Relaxed structures from a DFT study of interstitial H at the perfect screw dislocation in Ge (Fd-3m)

They can include metastable forms and reference structures, such as a clean host or a free molecule. Learned potentials proposed many of the starting structures, and made any amorphous part.

The defect in the dipole's cell (Ge576H, charge +1), relaxed in r2SCAN:
577
Lattice="21.2816 -19.7002 2.0054 20.7081 19.7002 -2.014 0 0 16.0607" pbc="T T T"
Ge 30.167 10.256 -0.999
Ge 27.834 9.483 -0.767
Ge 13.866 6.901 -0.66
Ge 13.871 9.359 -0.726
Ge 25.516 6.194 -0.556
Ge 16.188 10.201 -0.586
Ge 23.173 10.286 -0.565
Ge 16.189 12.662 -0.554
Ge 25.486 13.591 -0.606
Ge 18.552 6.136 -0.488
Ge 20.865 6.982 -0.476
Ge 20.855 9.441 -0.523
Ge 23.166 12.747 -0.515
Ge 18.502 13.504 -0.476
Ge 18.585 3.679 -0.341
Ge 18.48 15.962 -0.342
Ge 20.785 16.819 -0.319
Ge 20.723 19.274 -0.063
Ge 14.189 -0.475 0.049
Ge 16.447 0.378 -0.032
Ge 40.819 0.402 -0.004
Ge 5.841 0.472 0.081
Ge 33.98 2.629 0.138
Ge 30.083 0.543 0.303
Ge 25.751 -3.666 0.41
Ge 14.115 -2.939 0.373
Ge 5.717 2.92 0.37
Ge 36.185 3.641 0.35
Ge 28.071 -2.822 0.555
Ge 8.049 3.67 0.627
Ge 11.825 -6.294 0.749
Ge 11.835 -3.875 0.668
Ge 8.047 6.149 0.73
Ge 30.46 -6.973 0.869
Ge 31.331 6.977 0.883
Ge 10.359 9.418 1.008
Ge 31.356 9.44 0.956
Ge 9.471 -6.983 1.087
Ge 10.361 6.951 1.089
Ge 32.774 -6.173 1.226
Ge 28.982 6.283 1.229
Ge 12.696 10.191 1.234
Ge 32.769 -3.692 1.327
Ge 28.975 3.863 1.308
Ge 26.672 10.292 1.291
Ge 26.673 12.76 1.349
Ge 7.064 -2.774 1.438
Ge 12.753 2.797 1.403
Ge 15.05 6.105 1.397
Ge 17.361 9.399 1.439
Ge 24.347 9.471 1.426
Ge 15.012 13.479 1.439
Ge 22.038 6.166 1.539
Ge 17.369 6.94 1.492
Ge 24.352 7.012 1.462
Ge 19.678 10.241 1.484
Ge 19.669 12.7 1.526
Ge 21.982 13.545 1.517
Ge 4.75 -3.641 1.561
Ge 35.102 -2.945 1.583
Ge 26.696 2.914 1.591
H 33.05 3.056 1.601
Ge 15.07 3.643 1.55
Ge 10.754 -0.567 1.672
Ge 19.758 2.855 1.703
Ge 22.062 3.707 1.681
Ge 21.951 16.002 1.659
Ge 34.989 -0.49 1.865
Ge 26.632 0.45 1.912
Ge 17.54 -0.455 2.036
Ge 24.372 -0.402 1.995
Ge 2.295 0.437 1.983
Ge 12.971 0.369 1.964
Ge 19.841 0.401 1.983
Ge 37.31 0.363 1.972
Ge 6.975 -0.34 2.113
Ge 20.049 -16.843 2.269
Ge 22.353 -15.985 2.294
Ge 22.234 -3.701 2.303
Ge 17.594 -2.912 2.278
Ge 24.54 -2.848 2.348
Ge 22.324 -13.527 2.431
Ge 19.954 -7.001 2.439
Ge 22.269 -6.159 2.449
Ge 15.287 -3.756 2.383
Ge 37.267 2.807 2.354
Ge 4.548 3.74 2.384
Ge 17.664 -12.763 2.475
Ge 24.638 -12.685 2.508
Ge 17.65 -10.301 2.527
Ge 24.635 -10.225 2.543
Ge 19.969 -9.461 2.483
Ge 15.301 -6.212 2.523
Ge 15.338 -13.594 2.562
Ge 26.954 -6.924 2.62
Ge 10.625 -2.892 2.614
Ge 12.984 -9.495 2.736
Ge 26.951 -9.382 2.684
Ge 12.988 -7.044 2.743
Ge 29.305 -3.655 2.693
Ge 29.292 -6.129 2.813
Ge 9.201 3.006 2.761
Ge 32.523 6.217 2.853
Ge 9.104 0.597 3.045
Ge 30.092 0.594 2.952
Ge 32.365 3.794 3.018
Ge 30.169 10.272 3.024
Ge 33.98 -7.056 3.231
Ge 8.296 -6.127 3.165
Ge 11.549 6.112 3.168
Ge 8.315 -3.653 3.282
Ge 30.069 3.002 3.297
Ge 11.553 3.642 3.313
Ge 27.832 7.026 3.3
Ge 13.864 9.396 3.295
Ge 27.839 9.486 3.279
Ge 31.615 -2.893 3.357
Ge 13.872 6.93 3.362
Ge 16.189 10.211 3.429
Ge 23.169 10.276 3.448
Ge 25.483 13.577 3.396
Ge 18.545 6.127 3.523
Ge 25.514 6.199 3.469
Ge 20.86 6.974 3.534
Ge 20.853 9.433 3.488
Ge 16.181 12.671 3.46
Ge 23.165 12.736 3.495
Ge 18.496 13.512 3.541
Ge 36.285 -3.762 3.582
Ge 3.546 -2.838 3.629
Ge 16.262 2.816 3.617
Ge 25.534 3.741 3.597
Ge 38.592 -2.918 3.687
Ge 23.23 2.89 3.71
Ge 18.574 3.668 3.669
Ge 18.473 15.973 3.678
Ge 20.778 16.824 3.703
Ge 38.541 -0.46 3.928
Ge 27.958 -0.348 3.87
Ge 3.381 -0.395 3.981
Ge 21.003 -0.423 4.022
Ge 16.309 0.37 3.988
Ge 23.286 0.435 3.992
Ge 33.949 0.366 4
Ge 40.842 0.399 3.981
Ge 20.698 19.277 3.981
Ge 13.99 -0.491 4.098
Ge 5.638 0.459 4.063
Ge 23.527 -16.81 4.272
Ge 18.869 -16.027 4.314
Ge 18.763 -3.732 4.303
Ge 21.069 -2.879 4.279
Ge 31.741 -0.573 4.318
Ge 21.154 -12.721 4.449
Ge 18.79 -6.19 4.44
Ge 25.738 -3.644 4.423
Ge 14.112 -2.939 4.387
Ge 5.715 2.922 4.388
Ge 36.073 3.655 4.422
Ge 18.837 -13.567 4.462
Ge 25.809 -13.503 4.518
Ge 21.142 -10.26 4.494
Ge 23.461 -9.418 4.535
Ge 16.475 -7.027 4.518
Ge 23.452 -6.956 4.483
Ge 28.055 -2.782 4.542
Ge 14.175 -12.782 4.635
Ge 16.482 -9.487 4.553
Ge 25.772 -6.111 4.58
Ge 11.779 -3.687 4.644
Ge 28.13 -12.688 4.693
Ge 14.165 -10.324 4.694
Ge 28.129 -10.231 4.708
Ge 11.78 -6.166 4.75
Ge 33.769 2.78 4.662
Ge 7.994 3.859 4.683
Ge 8.002 6.278 4.761
Ge 30.465 -6.988 4.89
Ge 31.329 6.997 4.937
Ge 30.458 -9.449 4.963
Ge 10.364 9.426 5.024
Ge 31.344 9.455 4.985
Ge 9.464 -6.962 5.112
Ge 10.356 6.966 5.098
Ge 32.82 -6.299 5.224
Ge 32.829 -3.878 5.301
Ge 29.02 6.168 5.267
Ge 12.693 10.208 5.279
Ge 26.654 10.318 5.306
Ge 7.075 -2.816 5.418
Ge 28.973 3.693 5.419
Ge 15.049 6.088 5.409
Ge 24.34 9.472 5.442
Ge 26.655 12.774 5.369
Ge 12.765 2.759 5.45
Ge 17.369 6.932 5.506
Ge 24.341 7.012 5.48
Ge 17.363 9.393 5.45
Ge 19.681 10.238 5.496
Ge 19.675 12.699 5.535
Ge 15.015 13.48 5.463
Ge 21.991 13.546 5.527
Ge 4.757 -3.663 5.561
Ge 35.109 -2.943 5.588
Ge 26.664 2.918 5.635
Ge 15.08 3.621 5.569
Ge 22.029 6.17 5.554
Ge 9.074 0.55 5.685
Ge 19.75 2.856 5.713
Ge 22.055 3.711 5.693
Ge 21.966 16.007 5.667
Ge 35.19 -0.479 5.905
Ge 26.824 0.47 5.901
Ge 17.534 -0.457 6.001
Ge 6.859 -0.388 5.975
Ge 24.507 -0.394 6.007
Ge 19.817 0.401 5.971
Ge 37.447 0.373 5.995
Ge 12.855 0.324 6.127
Ge 2.29 0.435 6.051
Ge 20.053 -16.848 6.278
Ge 22.357 -15.995 6.301
Ge 22.244 -3.691 6.323
Ge 17.587 -2.912 6.284
Ge 37.286 2.817 6.35
Ge 22.329 -13.535 6.444
Ge 15.282 -3.759 6.401
Ge 24.555 -2.839 6.376
Ge 4.543 3.74 6.396
Ge 17.664 -12.752 6.495
Ge 24.644 -12.692 6.523
Ge 17.652 -10.292 6.547
Ge 19.971 -9.453 6.502
Ge 19.96 -6.994 6.459
Ge 15.301 -6.217 6.531
Ge 22.276 -6.15 6.467
Ge 15.344 -13.587 6.606
Ge 24.633 -10.234 6.557
Ge 26.949 -6.953 6.627
Ge 9.205 2.873 6.627
Ge 12.977 -9.492 6.725
Ge 26.959 -9.419 6.692
Ge 12.978 -7.031 6.707
Ge 29.268 -3.664 6.677
Ge 29.272 -6.136 6.82
Ge 10.627 -3.021 6.777
Ge 32.488 3.652 6.754
Ge 32.523 6.127 6.852
Ge 31.719 -0.618 6.953
Ge 30.161 10.27 7.048
Ge 10.726 -0.612 7.061
Ge 8.276 -6.123 7.192
Ge 31.621 -3.03 7.226
Ge 11.529 6.107 7.175
Ge 33.975 -7.035 7.296
Ge 8.275 -3.654 7.331
Ge 11.514 3.634 7.296
Ge 27.819 7.041 7.274
Ge 13.871 9.358 7.302
Ge 27.829 9.491 7.269
Ge 30.181 2.873 7.403
Ge 13.867 6.901 7.369
Ge 16.19 10.197 7.44
Ge 25.486 13.591 7.425
Ge 18.552 6.137 7.542
Ge 25.51 6.197 7.48
Ge 20.855 9.441 7.508
Ge 23.173 10.286 7.466
Ge 16.192 12.655 7.468
Ge 23.166 12.747 7.515
Ge 36.279 -3.762 7.592
Ge 3.57 -2.843 7.633
Ge 16.281 2.824 7.644
Ge 25.509 3.741 7.636
Ge 20.865 6.981 7.555
Ge 18.504 13.502 7.552
Ge 38.584 -2.915 7.712
Ge 23.21 2.89 7.726
Ge 18.586 3.679 7.69
Ge 18.484 15.96 7.683
Ge 20.788 16.817 7.709
Ge 33.854 0.322 7.86
Ge 38.536 -0.461 7.993
Ge 3.526 -0.394 8
Ge 20.977 -0.424 8.011
Ge 27.846 -0.392 8.032
Ge 16.449 0.378 7.998
Ge 23.277 0.433 7.96
Ge 40.816 0.402 8.025
Ge 20.729 19.272 7.961
Ge 14.19 -0.474 8.079
Ge 5.843 0.471 8.11
Ge 23.518 -16.808 8.297
Ge 18.88 -16.022 8.321
Ge 18.754 -3.727 8.315
Ge 21.06 -2.877 8.291
Ge 30.063 0.544 8.326
Ge 25.748 -3.667 8.441
Ge 14.116 -2.938 8.404
Ge 5.72 2.919 8.397
Ge 36.076 3.625 8.417
Ge 18.844 -13.565 8.472
Ge 25.811 -13.503 8.543
Ge 21.157 -12.721 8.46
Ge 21.145 -10.262 8.506
Ge 23.461 -9.422 8.549
Ge 16.466 -7.028 8.536
Ge 23.451 -6.962 8.499
Ge 18.781 -6.186 8.454
Ge 16.474 -9.487 8.57
Ge 25.771 -6.129 8.593
Ge 28.066 -2.821 8.586
Ge 33.765 2.75 8.566
Ge 14.148 -12.768 8.652
Ge 14.146 -10.301 8.71
Ge 11.836 -3.873 8.699
Ge 8.051 3.669 8.655
Ge 28.124 -12.667 8.76
Ge 28.125 -10.214 8.754
Ge 11.825 -6.293 8.781
Ge 8.047 6.148 8.76
Ge 30.461 -6.975 8.899
Ge 31.343 6.978 8.929
Ge 30.462 -9.442 8.98
Ge 10.36 9.416 9.038
Ge 31.356 9.44 8.993
Ge 9.468 -6.972 9.124
Ge 10.361 6.949 9.119
Ge 32.776 -6.176 9.255
Ge 28.978 3.861 9.348
Ge 28.991 6.281 9.258
Ge 12.696 10.187 9.263
Ge 26.67 10.295 9.327
Ge 32.776 -3.698 9.356
Ge 12.753 2.798 9.433
Ge 15.049 6.106 9.427
Ge 26.671 12.763 9.382
Ge 7.064 -2.774 9.469
Ge 17.369 6.941 9.522
Ge 24.35 7.014 9.498
Ge 17.361 9.4 9.469
Ge 24.345 9.474 9.459
Ge 19.677 10.241 9.514
Ge 15.018 13.463 9.462
Ge 21.981 13.545 9.548
Ge 4.75 -3.641 9.592
Ge 35.109 -2.948 9.606
Ge 26.7 2.918 9.631
Ge 15.071 3.644 9.58
Ge 22.036 6.167 9.573
Ge 19.669 12.699 9.556
Ge 10.755 -0.567 9.702
Ge 19.754 2.855 9.737
Ge 22.056 3.708 9.719
Ge 21.951 16.002 9.69
Ge 34.992 -0.498 9.886
Ge 26.628 0.453 9.948
Ge 24.371 -0.401 10.027
Ge 2.3 0.437 10.01
Ge 12.972 0.369 9.994
Ge 19.84 0.402 10.015
Ge 37.309 0.369 10.003
Ge 17.54 -0.455 10.068
Ge 6.975 -0.339 10.143
Ge 20.046 -16.842 10.297
Ge 22.351 -15.985 10.321
Ge 22.234 -3.701 10.334
Ge 17.594 -2.912 10.309
Ge 15.287 -3.755 10.414
Ge 24.539 -2.847 10.379
Ge 37.266 2.819 10.368
Ge 4.553 3.739 10.411
Ge 22.323 -13.527 10.461
Ge 17.659 -12.765 10.505
Ge 24.637 -12.686 10.538
Ge 19.967 -9.462 10.513
Ge 19.954 -7.001 10.469
Ge 22.269 -6.159 10.479
Ge 15.339 -13.607 10.601
Ge 17.649 -10.303 10.558
Ge 24.634 -10.226 10.573
Ge 26.954 -6.925 10.65
Ge 15.301 -6.212 10.554
Ge 10.625 -2.891 10.646
Ge 26.951 -9.383 10.715
Ge 29.306 -3.659 10.721
Ge 32.541 3.641 10.685
Ge 12.983 -9.494 10.77
Ge 12.988 -7.044 10.774
Ge 29.292 -6.132 10.842
Ge 9.201 3.007 10.791
Ge 32.546 6.111 10.847
Ge 30.091 0.592 10.963
Ge 9.104 0.597 11.076
Ge 30.171 10.27 11.057
Ge 8.295 -6.122 11.201
Ge 11.549 6.112 11.199
Ge 33.982 -7.061 11.259
Ge 8.314 -3.649 11.316
Ge 30.196 2.999 11.262
Ge 11.553 3.642 11.344
Ge 27.84 7.021 11.33
Ge 13.863 9.396 11.326
Ge 27.841 9.482 11.311
Ge 31.618 -2.906 11.383
Ge 13.872 6.93 11.393
Ge 25.481 13.579 11.429
Ge 25.519 6.2 11.5
Ge 20.851 9.434 11.521
Ge 16.189 10.21 11.462
Ge 23.167 10.278 11.48
Ge 16.181 12.669 11.492
Ge 23.163 12.738 11.527
Ge 36.298 -3.786 11.593
Ge 16.26 2.816 11.649
Ge 25.538 3.742 11.633
Ge 18.543 6.129 11.555
Ge 20.858 6.975 11.567
Ge 18.496 13.511 11.571
Ge 38.598 -2.923 11.712
Ge 3.545 -2.838 11.66
Ge 23.233 2.891 11.745
Ge 18.57 3.669 11.703
Ge 18.474 15.971 11.707
Ge 20.778 16.823 11.734
Ge 38.555 -0.465 11.943
Ge 27.965 -0.348 11.898
Ge 3.382 -0.394 12.011
Ge 16.308 0.37 12.019
Ge 23.287 0.436 12.025
Ge 33.966 0.353 12.018
Ge 40.853 0.396 12.005
Ge 20.7 19.277 12.011
Ge 13.989 -0.491 12.129
Ge 21.003 -0.423 12.054
Ge 5.639 0.459 12.093
Ge 23.534 -16.81 12.296
Ge 18.87 -16.028 12.339
Ge 18.763 -3.732 12.334
Ge 21.069 -2.879 12.31
Ge 31.749 -0.582 12.316
Ge 14.112 -2.939 12.418
Ge 5.715 2.922 12.418
Ge 36.079 3.647 12.44
Ge 18.838 -13.568 12.489
Ge 25.809 -13.504 12.548
Ge 21.154 -12.721 12.479
Ge 21.142 -10.26 12.523
Ge 16.475 -7.029 12.549
Ge 23.452 -6.956 12.513
Ge 18.79 -6.191 12.471
Ge 25.741 -3.644 12.452
Ge 16.48 -9.489 12.582
Ge 23.461 -9.418 12.565
Ge 25.772 -6.112 12.61
Ge 28.058 -2.783 12.57
Ge 33.763 2.784 12.576
Ge 14.165 -12.785 12.655
Ge 28.13 -12.689 12.723
Ge 14.165 -10.329 12.725
Ge 28.129 -10.232 12.738
Ge 11.779 -3.687 12.675
Ge 7.994 3.859 12.713
Ge 11.78 -6.165 12.781
Ge 8.002 6.278 12.792
Ge 30.465 -6.992 12.919
Ge 31.353 6.955 12.925
Ge 30.457 -9.452 12.993
Ge 31.355 9.422 12.999
Ge 9.464 -6.963 13.146
Ge 10.356 6.966 13.129
Ge 10.364 9.426 13.055
Ge 32.82 -6.307 13.253
Ge 32.83 -3.889 13.327
Ge 29.04 6.152 13.286
Ge 12.692 10.207 13.31
Ge 26.655 10.316 13.335
Ge 29.041 3.672 13.397
Ge 15.048 6.089 13.441
Ge 26.656 12.772 13.4
Ge 7.074 -2.815 13.45
Ge 12.763 2.759 13.482
Ge 17.368 6.934 13.539
Ge 24.343 7.013 13.509
Ge 17.362 9.396 13.484
Ge 24.34 9.472 13.473
Ge 19.68 10.24 13.528
Ge 15.014 13.477 13.499
Ge 4.756 -3.661 13.593
Ge 35.126 -2.99 13.596
Ge 26.709 2.917 13.646
Ge 15.078 3.622 13.601
Ge 22.03 6.17 13.584
Ge 19.673 12.7 13.567
Ge 21.989 13.548 13.559
Ge 9.073 0.55 13.717
Ge 19.749 2.857 13.744
Ge 22.054 3.712 13.723
Ge 21.963 16.008 13.7
Ge 35.232 -0.544 13.875
Ge 26.835 0.469 13.929
Ge 17.534 -0.458 14.032
Ge 6.857 -0.387 14.007
Ge 24.514 -0.392 14.037
Ge 19.816 0.401 14.002
Ge 37.467 0.36 14.013
Ge 2.292 0.435 14.082
Ge 12.854 0.325 14.158
Ge 20.072 -16.85 14.291
Ge 22.371 -15.994 14.325
Ge 17.586 -2.912 14.314
Ge 37.335 2.81 14.335
Ge 15.281 -3.761 14.432
Ge 22.246 -3.69 14.353
Ge 24.559 -2.838 14.405
Ge 4.544 3.74 14.427
Ge 22.331 -13.535 14.473
Ge 17.664 -12.754 14.522
Ge 19.971 -9.453 14.532
Ge 19.961 -6.994 14.488
Ge 22.277 -6.15 14.497
Ge 15.346 -13.594 14.621
Ge 24.645 -12.692 14.553
Ge 17.653 -10.294 14.575
Ge 24.634 -10.234 14.587
Ge 15.3 -6.218 14.56
Ge 26.959 -9.42 14.722
Ge 12.978 -7.034 14.737
Ge 26.949 -6.954 14.657
Ge 29.269 -3.669 14.704
Ge 9.203 2.873 14.659
Ge 32.472 3.653 14.673
Ge 12.978 -9.494 14.75
Ge 29.272 -6.139 14.849
Ge 10.626 -3.021 14.808
Ge 32.534 6.125 14.872
Ge 31.712 -0.628 14.95
Ge 10.725 -0.612 15.092
Ge 8.275 -6.123 15.222
Ge 31.621 -3.035 15.249
Ge 11.528 6.107 15.206
Ge 33.974 -7.035 15.329
Ge 11.512 3.634 15.328
Ge 27.828 7.031 15.289
Ge 8.275 -3.655 15.362
Ge 30.194 2.864 15.431
Ge 36.278 -3.765 15.628
Ge 25.528 3.737 15.645
Ge 38.584 -2.92 15.743
Ge 3.568 -2.841 15.665
Ge 16.28 2.824 15.674
Ge 23.222 2.89 15.748
Ge 33.902 0.202 15.813
Ge 38.54 -0.466 16.022
Ge 3.523 -0.393 16.033
Ge 20.979 -0.424 16.04
Ge 23.28 0.433 15.988
Ge 27.86 -0.392 16.062
Ge 23.52 -16.807 16.328
Ge 18.917 -16.021 16.334
Ge 18.755 -3.727 16.344
Ge 21.061 -2.877 16.32
Ge 18.846 -13.564 16.498
Ge 21.159 -12.72 16.49
Ge 21.146 -10.261 16.536
Ge 23.452 -6.961 16.529
Ge 18.782 -6.186 16.484
Ge 25.811 -13.502 16.573
Ge 16.476 -9.487 16.598
Ge 23.463 -9.421 16.579
Ge 16.467 -7.028 16.565
Ge 25.772 -6.128 16.623
Ge 14.156 -12.768 16.667
Ge 14.148 -10.3 16.737
Ge 28.124 -12.666 16.791
Ge 28.126 -10.213 16.784
Ge 30.463 -9.441 17.01
